Relaxed crystal structures

Mg(OH)2 (P-3m1), no spin, relaxed in r2SCAN+rVV10:
{"group": "P-3m1", "cell": {"a": 3.134, "c": 4.611}, "sites": [["Mg", "1a", 0, 0, 0], ["O", "2d", "1/3", "2/3", 0.2249], ["H", "2d", "1/3", "2/3", 0.4334]]}

FeI2 (Ibam), relaxed in r2SCAN+rVV10:
{"group": "Ibam", "cell": {"a": 12.121, "b": 6.095, "c": 5.802}, "sites": [["Fe", "4a", 0, 0, 0.25], ["I", "8j", 0.1266, 0.2511, 0]]}

FeF2 (P-3m1), relaxed in r2SCAN+rVV10:
{"group": "P-3m1", "cell": {"a": 3.279, "c": 3.832}, "sites": [["Fe", "1a", 0, 0, 0], ["F", "2d", "1/3", "2/3", 0.2255]]}

Gd2FeI2 (P-3m1), relaxed in r2SCAN+rVV10:
{"group": "P-3m1", "cell": {"a": 3.98, "c": 11.396}, "sites": [["Fe", "1a", 0, 0, 0], ["Gd", "2d", "1/3", "2/3", 0.1608], ["I", "2d", "2/3", "1/3", 0.3467]]}

Fe(OH)F (P-3m1), relaxed in r2SCAN+rVV10:
{"group": "P-3m1", "cell": {"a": 3.125, "c": 9.855}, "sites": [["Fe", "1a", 0, 0, 0], ["Fe", "1b", 0, 0, 0.5], ["O", "2d", "1/3", "2/3", 0.1068], ["H", "2d", "1/3", "2/3", 0.2049], ["F", "2d", "1/3", "2/3", 0.39]]}
